Relaxed crystal structures

CuSi2P3 (Cc), relaxed in r2SCAN:
{"group": "Cc", "cell": {"a": 6.383, "b": 11.103, "c": 6.39, "beta": 109.07}, "sites": [["Si", "4a", 0.0221, 0.0825, 0.0012], ["Si", "4a", 0, 0.2509, 0.5], ["Cu", "4a", 0.0054, 0.4141, -0.0031], ["P", "4a", 0.3788, 0.4184, 0.123], ["P", "4a", 0.3808, 0.2526, 0.62], ["P", "4a", 0.3878, 0.0832, 0.124]]}

Cu2SiS3 (Imm2), relaxed in r2SCAN:
{"group": "Imm2", "cell": {"a": 10.919, "b": 3.634, "c": 5.274}, "sites": [["Si", "2a", 0, 0, 0], ["Cu", "4c", 0.3368, 0, 0.0321], ["S", "2b", 0, 0.5, 0.2564], ["S", "4c", 0.1629, 0, 0.79]]}

Cu3PS4 (I-42m), relaxed in r2SCAN:
{"group": "I-42m", "cell": {"a": 5.188, "c": 10.2}, "sites": [["P", "2a", 0, 0, 0], ["Cu", "2b", 0, 0, 0.5], ["Cu", "4d", 0, 0.5, 0.25], ["S", "8i", 0.232, 0.232, 0.1196]]}
